Relaxed structures from a DFT study of an O vacancy near the interface of Al2O3 on 4H-SiC(0001)

They can include metastable forms and reference structures, such as a clean host or a free molecule. Learned potentials proposed many of the starting structures, and made any amorphous part.

A periodic cell (Al50C75H4O80Si75, charge +2), relaxed in r2SCAN:
284
Lattice="11.0974 0 0 -0.4268 11.0892 0 0.2194 0.2714 24.2736" pbc="T T T"
C 8.177 0.78 0.121
C 10.322 3.061 0.222
C 7.312 3.726 0.211
C 4.282 4.418 0.17
C 6.484 6.636 0.221
C 0.44 8.184 0.212
C 5.586 9.61 0.174
C 0.057 0.072 0.289
C 5.175 1.498 0.309
C 3.428 7.49 0.268
C 8.681 8.895 0.251
C 2.587 10.456 0.283
C 2.212 2.317 0.374
C 1.291 5.213 0.373
C 9.461 5.958 0.424
Si 6.485 0.246 0.796
Si 8.605 2.503 0.787
Si 5.608 3.251 0.835
Si 4.741 6.168 0.757
Si 6.893 8.381 0.779
Si 9.001 10.664 0.847
Si 0.459 1.822 0.878
Si 7.731 5.429 0.895
Si 1.707 6.992 0.863
Si 3.925 9.186 0.891
Si 0.874 9.878 0.878
Si 3.493 1.053 0.975
Si 2.64 4.036 0.997
Si 9.915 7.677 0.984
Si 10.707 4.72 1.051
C 6.477 0.28 2.721
C 8.608 2.505 2.723
C 5.61 3.252 2.748
C 4.744 6.206 2.702
C 6.916 8.42 2.707
C 9.032 10.649 2.748
C 3.483 1.041 2.822
C 0.501 1.787 2.775
C 2.628 4.008 2.846
C 7.74 5.453 2.784
C 1.762 6.948 2.772
C 9.891 7.686 2.837
C 3.9 9.184 2.77
C 0.924 9.907 2.771
C 10.729 4.724 2.882
Si 5.196 7.926 3.347
Si 1.766 0.54 3.406
Si 9.88 1.286 3.379
Si 6.901 2.012 3.353
Si 3.923 2.772 3.427
Si 9.007 4.22 3.421
Si 6.027 4.98 3.381
Si 3.059 5.742 3.412
Si 8.172 7.184 3.394
Si 2.197 8.672 3.399
Si 10.311 9.421 3.403
Si 7.327 10.144 3.362
Si 4.354 10.891 3.399
Si 0.923 3.495 3.454
Si 0.075 6.461 3.454
C 1.778 0.538 5.301
C 9.89 1.286 5.284
C 6.9 2.018 5.274
C 3.921 2.762 5.316
C 0.934 3.495 5.335
C 9.029 4.236 5.311
C 6.038 4.983 5.291
C 3.066 5.727 5.313
C 0.083 6.459 5.334
C 8.181 7.192 5.291
C 5.196 7.927 5.268
C 2.208 8.67 5.298
C 10.321 9.419 5.292
C 7.329 10.145 5.274
C 4.345 10.888 5.297
Si 6.48 0.291 5.886
Si 3.486 1.032 5.909
Si 0.501 1.768 5.922
Si 8.606 2.517 5.9
Si 5.629 3.26 5.91
Si 2.645 3.999 5.937
Si 10.745 4.732 5.935
Si 7.75 5.472 5.915
Si 4.769 6.212 5.931
Si 1.79 6.952 5.945
Si 9.891 7.693 5.915
Si 6.903 8.417 5.894
Si 3.916 9.156 5.903
Si 0.93 9.9 5.917
Si 9.042 10.645 5.888
C 6.481 0.289 7.809
C 3.486 1.03 7.806
C 0.51 1.765 7.811
C 8.612 2.527 7.795
C 5.638 3.265 7.815
C 2.653 3.995 7.832
C 10.756 4.736 7.822
C 7.767 5.476 7.806
C 4.774 6.211 7.843
C 1.798 6.947 7.841
C 9.897 7.696 7.799
C 6.909 8.411 7.791
C 3.915 9.158 7.809
C 0.938 9.89 7.807
C 9.053 10.64 7.778
Si 8.223 0.794 8.347
Si 5.184 1.55 8.38
Si 2.214 2.274 8.435
Si 10.33 3.007 8.417
Si 7.341 3.773 8.447
Si 9.474 5.979 8.438
Si 8.615 8.916 8.418
Si 5.626 9.614 8.385
Si 2.633 10.391 8.439
Si -0.332 11.121 8.424
Si 4.356 4.484 8.478
Si 1.371 5.222 8.459
Si 6.49 6.687 8.459
Si 3.499 7.445 8.486
Si 0.503 8.166 8.452
C 8.211 0.795 10.257
C 5.198 1.534 10.312
C 2.223 2.272 10.344
C 10.323 2.999 10.302
C 9.494 5.998 10.317
C 8.607 8.929 10.301
C 5.639 9.63 10.317
C 2.629 10.401 10.342
C 10.764 11.106 10.321
Si 6.494 0.28 10.438
C 7.351 3.787 10.371
C 4.369 4.459 10.409
C 1.384 5.21 10.364
C 6.503 6.686 10.354
C 3.507 7.469 10.419
C 0.508 8.154 10.355
Si 8.614 2.525 10.839
Si 3.478 1.029 10.916
Si 0.501 1.757 10.893
Si 10.75 4.742 10.932
Si 9.042 10.635 10.881
Si 5.675 3.236 11.007
Si 2.644 3.984 10.98
Si 7.834 5.529 11.028
Si 4.802 6.212 10.996
Si 1.786 6.926 10.984
Si 9.884 7.719 10.972
Si 6.923 8.403 10.978
Si 3.935 9.226 11.004
Si 0.933 9.86 10.969
H 0.492 1.726 12.374
O 8.508 2.401 12.488
O 10.686 4.72 12.523
H 4.786 6.183 12.49
O 9.043 10.751 12.517
O 3.543 1.108 12.576
O 9.726 7.925 12.63
O 6.913 8.292 12.575
O 3.993 9.521 12.608
O 0.887 9.653 12.624
O 5.747 3.002 12.652
O 2.669 3.959 12.674
O 8.084 5.672 12.675
O 1.8 6.869 12.657
Al 8.094 7.468 13.578
Al 9.531 1.131 13.664
Al 7.131 2.592 13.674
Al 9.415 4.358 13.661
Al 10.07 9.482 13.706
Al 3.918 10.924 13.721
Al 3.458 2.645 13.804
Al 1.77 8.387 13.789
Al 2.489 5.389 13.969
O 10.223 2.73 14.143
O 7.804 1.046 14.427
O 10.42 11.195 14.384
O 4.627 1.535 14.636
O 7.815 3.89 14.601
O 8.609 8.977 14.619
O 2.564 10.127 14.639
O 1.949 1.805 14.69
O 3.8 4.257 14.797
O 2.769 7.06 14.778
O 0.315 8.748 14.831
Al 1.003 11.114 14.891
O 1.18 4.59 15.003
O 9.755 5.439 15.047
Al 0.584 2.881 15.063
O 5.129 10.338 15.104
O 7.546 6.877 15.228
Al 6.62 11.175 15.696
Al 7.909 5.23 15.769
Al 0.087 5.552 16.055
Al 3.83 9.555 16.123
Al 8.083 8.429 16.234
Al 4.687 1.359 16.358
Al 4.391 4.395 16.456
Al 2.786 7.157 16.547
O 10.933 2.408 16.625
O 0.567 10.77 16.617
O 6.204 4.397 16.729
O 0.934 6.918 16.714
Al 0.309 8.629 16.674
O 6.395 1.451 16.774
O 4.484 7.956 16.858
O 2.272 8.893 16.852
O 7.319 10.065 16.872
O 3.488 11.06 17.069
O 4.033 2.777 17.195
O 9.638 8.473 17.167
O 8.886 5.106 17.311
O 3.208 5.526 17.294
Al 0.214 1.014 17.647
Al 6.833 2.973 17.691
O 0.314 4.712 17.679
O 7.252 7.457 17.71
Al 10.014 3.585 17.774
Al 1.895 10.461 17.866
O 8.513 2.651 18.103
Al 5.593 7.761 18.241
O 1.862 1.127 18.38
Al 8.634 6.532 18.372
Al 1.847 5.178 18.462
O 9.625 11.206 18.539
O 0.544 9.1 18.596
Al 3.27 2.15 18.667
Al 7.079 10.313 18.671
O 5.501 9.482 18.867
Al 9.861 9.135 19.008
O 10.664 2.542 19.179
O 6.142 3.467 19.347
O 2.356 3.581 19.25
Al 9.116 1.443 19.405
O 9.813 7.275 19.438
O 2.644 10.019 19.375
O 7.338 0.821 19.517
O 4.6 1.182 19.473
O 5.334 6.454 19.533
O 8.132 9.299 19.608
O 1.661 6.458 19.699
Al 4.272 10.457 19.681
O 8.122 5.526 19.752
Al 1.746 8.43 19.842
Al 6.464 5.122 19.956
Al 0.988 2.84 20.143
Al 5.911 2.049 20.456
O 3.365 8.143 20.591
Al 9.423 6.295 20.928
O 10.175 9.73 20.903
O 1.512 1.366 21.039
Al 4.398 6.904 21.089
O 9.608 1.181 21.193
O 0.628 4.193 21.179
Al 1.489 5.815 21.445
Al 8.504 9.188 21.406
O 4.503 10.328 21.438
Al 11.143 0.263 21.49
O 1.338 9.088 21.527
O 4.412 2.555 21.588
O 3.401 5.469 21.602
O 8.271 7.402 21.714
O 7.198 2.337 21.782
O 6.436 5.143 21.785
O 11.009 6.839 21.75
O 5.721 7.884 21.855
O 9.23 4.695 22.013
Al 3.008 9.331 22.042
O 7.267 10.372 21.963
Al 2.977 1.435 22.132
Al 8.258 0.949 22.387
Al 7.647 3.954 22.521
Al 5.752 9.605 22.482
Al 3.935 4.063 22.612
Al 6.876 6.785 22.568
Al -0.002 8.497 22.559
Al 10.82 4.207 22.742
O 2.747 10.953 23.032
O 0.387 0.361 23.138
O 3.506 8.018 23.108
O 9.382 9.149 23.105
O 2.603 2.817 23.173
O 1.222 5.244 23.219
H 5.369 1.762 23.488
H 9.729 6.278 23.609

A periodic cell (Al50C75H4O80Si75, charge +2), relaxed in r2SCAN:
284
Lattice="11.0974 0 0 -0.4268 11.0892 0 0.2194 0.2714 24.2736" pbc="T T T"
C 8.178 0.78 0.126
C 10.329 3.056 0.211
C 7.321 3.732 0.203
C 4.285 4.42 0.164
C 6.483 6.641 0.224
C 0.442 8.186 0.209
C 5.584 9.612 0.176
C 0.058 0.072 0.298
C 5.178 1.502 0.307
C 3.431 7.492 0.271
C 8.681 8.897 0.259
C 2.589 10.457 0.284
C 2.215 2.316 0.37
C 1.293 5.209 0.351
C 9.464 5.963 0.414
Si 6.486 0.25 0.792
Si 8.611 2.506 0.777
Si 5.615 3.257 0.824
Si 4.742 6.171 0.753
Si 1.707 6.992 0.849
Si 6.893 8.386 0.776
Si 9.002 10.668 0.848
Si 0.463 1.824 0.875
Si 7.736 5.436 0.885
Si 3.925 9.19 0.89
Si 0.876 9.88 0.876
Si 3.496 1.057 0.97
Si 2.642 4.038 0.983
Si 10.708 4.722 1.027
Si 9.918 7.681 0.98
C 6.481 0.292 2.716
C 8.614 2.518 2.716
C 5.617 3.266 2.737
C 4.747 6.219 2.696
C 6.92 8.434 2.702
C 9.037 10.662 2.749
C 3.486 1.055 2.817
C 0.505 1.8 2.772
C 2.63 4.022 2.834
C 7.747 5.467 2.776
C 1.762 6.958 2.761
C 9.896 7.699 2.834
C 3.902 9.197 2.768
C 0.927 9.919 2.769
C 10.733 4.736 2.865
Si 6.907 2.028 3.34
Si 5.201 7.942 3.334
Si 1.769 0.555 3.398
Si 9.885 1.301 3.372
Si 3.928 2.79 3.41
Si 0.925 3.51 3.442
Si 9.014 4.235 3.409
Si 6.034 4.995 3.365
Si 3.06 5.757 3.396
Si 0.076 6.471 3.442
Si 8.177 7.2 3.385
Si 2.199 8.684 3.389
Si 10.315 9.435 3.398
Si 7.331 10.159 3.354
Si 4.358 10.907 3.389
C 5.204 7.954 5.25
C 1.782 0.564 5.295
C 9.895 1.309 5.278
C 6.908 2.042 5.261
C 3.927 2.792 5.299
C 0.935 3.52 5.325
C 9.035 4.258 5.301
C 6.047 5.009 5.272
C 3.067 5.755 5.297
C 0.084 6.478 5.326
C 8.189 7.216 5.283
C 2.21 8.693 5.29
C 10.327 9.441 5.29
C 7.337 10.169 5.265
C 4.351 10.915 5.285
Si 6.488 0.316 5.867
Si 3.494 1.064 5.885
Si 0.503 1.795 5.914
Si 8.613 2.54 5.889
Si 5.639 3.288 5.884
Si 2.645 4.029 5.913
Si 10.746 4.753 5.931
Si 7.759 5.497 5.899
Si 4.775 6.24 5.899
Si 1.788 6.975 5.93
Si 9.897 7.716 5.908
Si 6.91 8.443 5.877
Si 3.923 9.181 5.88
Si 0.935 9.926 5.907
Si 9.048 10.669 5.881
C 6.492 0.322 7.79
C 3.499 1.078 7.78
C 0.512 1.802 7.809
C 8.619 2.556 7.786
C 5.652 3.306 7.786
C 2.651 4.036 7.806
C 10.754 4.763 7.827
C 7.779 5.512 7.791
C 4.782 6.248 7.798
C 1.789 6.979 7.829
C 9.907 7.73 7.798
C 6.919 8.445 7.772
C 3.924 9.189 7.785
C 0.95 9.93 7.804
C 9.061 10.673 7.775
Si 8.23 0.828 8.342
Si 5.204 1.592 8.341
Si 2.218 2.318 8.409
Si 10.325 3.035 8.431
Si 7.36 3.809 8.426
Si 4.359 4.528 8.42
Si 9.48 6.017 8.441
Si 6.495 6.723 8.427
Si 3.497 7.466 8.439
Si 0.509 8.211 8.449
Si 8.621 8.948 8.41
Si 5.637 9.649 8.358
Si 2.657 10.441 8.395
Si -0.326 11.161 8.418
Si 1.365 5.254 8.452
C 8.215 0.826 10.252
C 5.236 1.601 10.274
C 2.234 2.332 10.316
C 10.307 3.023 10.331
C 7.374 3.835 10.349
C 4.369 4.518 10.326
C 9.5 6.048 10.327
C 6.503 6.729 10.314
C 8.61 8.966 10.293
C 5.647 9.665 10.291
C 2.682 10.473 10.294
C -0.322 11.151 10.325
Si 6.501 0.315 10.436
C 1.369 5.249 10.368
C 3.494 7.479 10.351
C 0.517 8.223 10.377
Si 3.526 1.13 10.848
Si 0.519 1.805 10.905
Si 8.587 2.545 10.9
Si 5.687 3.331 10.898
Si 2.663 4.046 10.942
Si 4.805 6.254 10.942
Si 3.947 9.202 10.905
Si 0.988 9.941 10.906
Si 9.044 10.667 10.876
Si 10.73 4.771 10.952
Si 7.827 5.581 11.018
Si 1.779 6.968 10.975
Si 9.883 7.773 10.99
Si 6.925 8.435 10.96
H 0.575 1.75 12.381
H 4.782 6.219 12.432
O 3.615 1.198 12.545
O 8.37 2.377 12.539
O 10.621 4.728 12.538
O 3.928 9.358 12.526
O 9.002 10.758 12.513
O 5.667 3.216 12.562
O 2.814 4.036 12.633
O 1.747 6.914 12.641
O 9.72 7.997 12.647
O 6.886 8.308 12.553
O 1.273 9.904 12.582
O 8.006 5.733 12.659
Al 2.928 10.633 13.114
Al 4.129 3.026 13.561
Al 7.973 7.397 13.592
Al 9.437 1.126 13.707
Al 9.413 4.236 13.709
Al 9.816 9.486 13.787
Al 6.907 2.51 13.875
Al 1.732 8.272 13.877
Al 2.5 5.337 14.013
O 10.272 2.659 14.1
O 7.828 1.023 14.541
O 10.229 11.112 14.476
O 5.221 2.109 14.643
O 7.796 3.851 14.601
O 3.944 4.441 14.742
O 8.425 8.918 14.653
O 2.528 9.972 14.686
O 1.855 1.478 14.834
O 2.716 7.006 14.79
O 0.251 8.842 14.786
O 1.23 4.46 15.007
Al 0.802 10.917 15.02
Al 0.636 2.713 15.072
O 9.773 5.338 15.065
O 7.519 6.789 15.253
O 5.063 10.647 15.443
Al 7.904 5.156 15.81
Al 6.685 11.199 15.857
Al 0.116 5.446 16.052
Al 4.809 1.249 16.168
Al 3.766 9.656 16.154
Al 8.013 8.358 16.292
Al 4.449 4.36 16.444
O 10.857 2.364 16.628
O 0.898 6.891 16.631
Al 2.784 7.156 16.562
Al 0.257 8.581 16.732
O 0.4 10.637 16.733
O 6.254 4.396 16.772
O 6.44 1.434 16.933
O 4.45 8 16.851
O 2.22 8.879 16.883
O 7.368 10.017 16.955
O 4.064 2.717 17.052
O 3.296 11.186 17.066
O 9.593 8.369 17.188
O 8.922 5.088 17.334
O 3.231 5.505 17.27
Al 11.213 0.992 17.699
O 0.364 4.656 17.685
O 7.211 7.409 17.727
Al 6.826 2.964 17.759
Al 10.021 3.566 17.804
Al 1.81 10.44 17.909
O 8.507 2.678 18.209
Al 5.558 7.765 18.242
O 1.762 1.094 18.422
Al 8.639 6.52 18.376
Al 3.29 2.014 18.475
Al 1.914 5.09 18.462
O 0.507 9.028 18.65
O 9.535 11.17 18.594
Al 7.087 10.3 18.735
O 5.489 9.479 18.878
Al 9.831 9.093 19.065
O 10.684 2.483 19.181
O 2.432 3.485 19.178
O 6.113 3.463 19.384
O 2.634 9.979 19.37
O 4.582 1.158 19.468
Al 9.09 1.445 19.466
O 5.313 6.449 19.535
O 9.809 7.245 19.465
O 7.325 0.799 19.599
O 1.692 6.399 19.675
O 8.101 9.233 19.66
Al 4.254 10.451 19.681
O 8.105 5.522 19.761
Al 1.739 8.387 19.857
Al 6.448 5.12 19.959
Al 1.066 2.754 20.079
Al 5.888 2.027 20.466
O 3.347 8.115 20.614
Al 9.423 6.265 20.939
O 10.159 9.71 20.926
O 1.525 1.314 21.055
O 0.692 4.118 21.145
Al 4.399 6.888 21.093
O 9.612 1.176 21.232
Al 1.506 5.766 21.419
Al 8.493 9.16 21.446
O 4.491 10.312 21.438
Al 11.145 0.245 21.506
O 1.331 9.087 21.531
O 4.427 2.524 21.614
O 3.415 5.445 21.602
O 11.034 6.815 21.735
O 7.196 2.33 21.797
O 6.439 5.135 21.794
O 8.291 7.37 21.758
O 5.727 7.873 21.852
O 9.262 4.656 21.994
Al 2.999 9.322 22.044
O 7.264 10.354 21.992
Al 2.987 1.418 22.127
Al 8.247 0.939 22.396
Al 7.661 3.944 22.509
Al 5.739 9.592 22.483
Al 3.946 4.041 22.608
Al 6.872 6.771 22.575
Al -0.001 8.475 22.553
Al 10.857 4.142 22.702
O 2.751 10.942 23.04
O 3.519 8.023 23.114
O 9.386 9.144 23.119
O 0.393 0.357 23.152
O 2.606 2.803 23.17
O 1.229 5.215 23.199
H 5.372 1.765 23.486
H 9.738 6.277 23.6

A periodic cell (Al50C75H4O80Si75, charge +2), relaxed in r2SCAN:
284
Lattice="11.0974 0 0 -0.4268 11.0892 0 0.2194 0.2714 24.2736" pbc="T T T"
C 8.164 0.778 0.117
C 10.309 3.058 0.214
C 7.298 3.726 0.207
C 4.267 4.418 0.166
C 6.468 6.635 0.219
C 0.425 8.186 0.209
C 8.666 8.894 0.25
C 5.573 9.608 0.173
C 0.043 0.07 0.29
C 5.158 1.496 0.302
C 3.415 7.488 0.264
C 2.573 10.453 0.278
C 2.2 2.315 0.365
C 1.277 5.211 0.369
C 9.443 5.959 0.419
Si 6.469 0.245 0.788
Si 8.59 2.501 0.78
Si 5.591 3.25 0.826
Si 4.724 6.167 0.751
Si 6.877 8.38 0.776
Si 8.985 10.662 0.844
Si 0.444 1.821 0.87
Si 7.714 5.429 0.89
Si 1.689 6.992 0.855
Si 3.908 9.184 0.885
Si 0.858 9.876 0.876
Si 3.475 1.05 0.969
Si 2.623 4.034 0.989
Si 10.688 4.72 1.04
Si 9.899 7.677 0.978
C 6.451 0.279 2.713
C 8.583 2.503 2.716
C 5.583 3.25 2.738
C 4.716 6.206 2.694
C 6.89 8.42 2.701
C 9.006 10.647 2.745
C 3.455 1.038 2.816
C 0.475 1.786 2.767
C 2.599 4.006 2.837
C 7.713 5.452 2.778
C 1.732 6.947 2.765
C 9.864 7.686 2.833
C 3.872 9.184 2.764
C 0.896 9.905 2.769
C 10.7 4.723 2.873
Si 6.874 2.011 3.342
Si 5.168 7.927 3.336
Si 1.737 0.538 3.4
Si 9.853 1.284 3.371
Si 3.891 2.77 3.413
Si 0.891 3.493 3.444
Si 8.979 4.219 3.412
Si 5.997 4.979 3.366
Si 3.027 5.741 3.398
Si 0.044 6.46 3.447
Si 8.143 7.185 3.386
Si 2.168 8.671 3.394
Si 10.282 9.42 3.4
Si 7.299 10.145 3.355
Si 4.327 10.891 3.392
C 1.737 0.535 5.296
C 9.854 1.282 5.276
C 6.863 2.017 5.261
C 3.874 2.759 5.298
C 0.888 3.494 5.325
C 8.989 4.234 5.302
C 5.996 4.983 5.272
C 3.021 5.727 5.297
C 0.041 6.457 5.329
C 8.142 7.193 5.282
C 5.159 7.932 5.254
C 2.17 8.669 5.293
C 10.282 9.417 5.293
C 7.294 10.147 5.266
C 4.31 10.89 5.291
Si 6.446 0.292 5.878
Si 3.444 1.03 5.897
Si 0.46 1.767 5.916
Si 8.569 2.51 5.885
Si 5.581 3.256 5.878
Si 2.595 3.998 5.915
Si 10.701 4.731 5.929
Si 7.707 5.471 5.895
Si 4.724 6.216 5.902
Si 1.747 6.95 5.936
Si 9.848 7.691 5.912
Si 6.864 8.422 5.881
Si 3.879 9.158 5.893
Si 0.89 9.896 5.914
Si 9.002 10.645 5.888
C 6.442 0.292 7.805
C 3.436 1.026 7.795
C 0.461 1.764 7.808
C 8.569 2.519 7.778
C 5.572 3.261 7.771
C 2.589 3.995 7.805
C 10.699 4.737 7.822
C 7.708 5.473 7.784
C 4.717 6.22 7.802
C 1.745 6.945 7.834
C 9.843 7.691 7.801
C 6.864 8.421 7.777
C 3.871 9.163 7.8
C 0.89 9.883 7.806
C 9.007 10.642 7.785
Si 8.181 0.797 8.362
Si 5.133 1.546 8.354
Si 2.167 2.274 8.424
Si 10.28 3.006 8.417
Si 7.276 3.752 8.385
Si 4.289 4.496 8.416
Si 9.409 5.976 8.432
Si 6.427 6.699 8.413
Si 8.567 8.919 8.422
Si 5.58 9.622 8.379
Si 2.584 10.388 8.433
Si 10.722 11.119 8.424
Si 1.313 5.221 8.454
Si 3.444 7.45 8.465
Si 0.449 8.158 8.452
C 8.171 0.805 10.301
C 5.138 1.53 10.285
C 2.181 2.273 10.332
C 10.27 3.001 10.307
C 7.252 3.746 10.269
C 4.279 4.487 10.319
C 9.394 5.983 10.331
C 6.423 6.706 10.298
C 8.557 8.935 10.314
C 5.594 9.641 10.316
C 2.578 10.392 10.34
C 10.728 11.101 10.316
C 1.312 5.209 10.367
C 3.446 7.478 10.394
C 0.44 8.131 10.361
Si 6.451 0.293 10.457
Si 3.43 1.021 10.908
Si 0.463 1.754 10.892
Si 8.555 2.552 10.862
Si 5.546 3.26 10.883
Si 10.673 4.743 10.94
Si 7.688 5.474 10.894
Si 4.731 6.219 10.942
Si 9.017 10.643 10.914
Si 2.587 3.989 10.963
Si 1.738 6.92 10.99
Si 9.809 7.701 10.981
Si 6.873 8.402 10.961
Si 3.888 9.224 10.999
Si 0.884 9.839 10.966
H 0.506 1.723 12.363
H 4.727 6.165 12.436
O 8.426 2.641 12.51
O 10.593 4.785 12.533
O 7.622 5.316 12.535
O 9.105 10.752 12.54
O 3.572 1.106 12.557
O 5.533 3.224 12.566
O 6.867 8.281 12.568
O 3.963 9.499 12.607
O 0.858 9.576 12.617
O 2.694 3.974 12.654
O 1.825 6.856 12.662
O 9.651 7.885 12.653
Al 7.11 3.707 13.174
Al 3.652 2.694 13.724
Al 8.089 7.758 13.665
Al 10.224 9.475 13.721
Al 3.979 10.931 13.727
Al 9.61 1.025 13.823
Al 9.622 4.164 13.808
Al 1.837 8.375 13.801
Al 2.575 5.396 13.955
O 10.415 2.625 14.125
O 10.615 11.15 14.355
O 4.685 1.513 14.604
O 2.609 10.119 14.636
O 8.146 0.873 14.663
O 2.094 1.826 14.739
O 7.94 3.957 14.666
O 8.704 9.096 14.678
O 3.919 4.297 14.76
O 2.841 7.058 14.779
O 0.371 8.635 14.848
Al 1.147 11.183 14.946
O 1.286 4.584 15.01
Al 0.737 2.865 15.108
O 9.894 5.377 15.101
O 5.189 10.338 15.114
O 7.679 6.938 15.212
Al 6.705 11.196 15.739
Al 8.084 5.31 15.788
Al 0.224 5.543 16.09
Al 3.902 9.569 16.137
Al 4.743 1.372 16.324
Al 8.162 8.501 16.298
Al 4.463 4.404 16.449
O 11.004 2.411 16.632
Al 2.87 7.165 16.553
O 0.629 10.773 16.634
O 6.256 4.421 16.745
Al 0.385 8.619 16.691
O 6.422 1.447 16.819
O 1.034 6.911 16.773
O 4.555 7.963 16.859
O 2.342 8.901 16.863
O 7.328 10.039 16.94
O 3.527 11.082 17.06
O 4.067 2.787 17.164
O 9.711 8.486 17.193
O 8.969 5.137 17.349
O 3.281 5.529 17.297
Al 0.263 1.019 17.671
Al 6.885 2.982 17.668
O 0.402 4.692 17.694
O 7.309 7.45 17.709
Al 10.078 3.589 17.782
Al 1.953 10.475 17.876
O 8.566 2.669 18.111
Al 5.65 7.766 18.25
O 1.914 1.143 18.391
Al 8.679 6.545 18.406
Al 1.926 5.188 18.477
Al 3.332 2.16 18.647
O 0.595 9.099 18.607
O 9.682 11.201 18.565
Al 7.099 10.315 18.71
O 5.53 9.473 18.908
Al 9.91 9.15 19.028
O 10.719 2.529 19.174
O 6.182 3.468 19.34
O 2.426 3.586 19.264
Al 9.153 1.449 19.404
O 2.676 10.038 19.393
O 7.381 0.828 19.535
O 4.642 1.185 19.475
O 5.368 6.457 19.532
O 9.852 7.288 19.468
O 8.171 9.299 19.622
O 1.7 6.462 19.712
Al 4.303 10.463 19.7
O 8.149 5.536 19.768
Al 1.785 8.43 19.843
Al 6.491 5.12 19.949
Al 1.045 2.839 20.134
Al 5.946 2.056 20.448
O 3.406 8.155 20.584
Al 9.442 6.296 20.949
O 10.203 9.728 20.928
O 1.532 1.362 21.045
Al 4.42 6.902 21.081
O 9.626 1.191 21.196
O 0.65 4.189 21.168
Al 8.52 9.185 21.417
Al 11.159 0.276 21.49
Al 1.501 5.817 21.451
O 1.363 9.069 21.524
O 4.517 10.343 21.457
O 4.429 2.559 21.588
O 3.416 5.474 21.603
O 8.283 7.4 21.727
O 7.213 2.341 21.785
O 6.447 5.144 21.781
O 11.023 6.837 21.765
O 5.733 7.889 21.857
O 9.243 4.689 22.015
Al 3.025 9.332 22.041
O 7.278 10.371 21.963
Al 3.004 1.432 22.125
Al 8.268 0.95 22.381
Al 7.654 3.956 22.519
Al 0.004 8.51 22.548
Al 5.765 9.606 22.485
Al 3.939 4.062 22.606
Al 6.881 6.784 22.568
Al 10.832 4.189 22.729
O 2.74 10.949 23.031
O 0.377 0.35 23.142
O 3.503 8.014 23.106
O 9.378 9.152 23.11
O 2.608 2.809 23.165
O 1.228 5.226 23.216
H 5.354 1.759 23.481
H 9.715 6.278 23.605
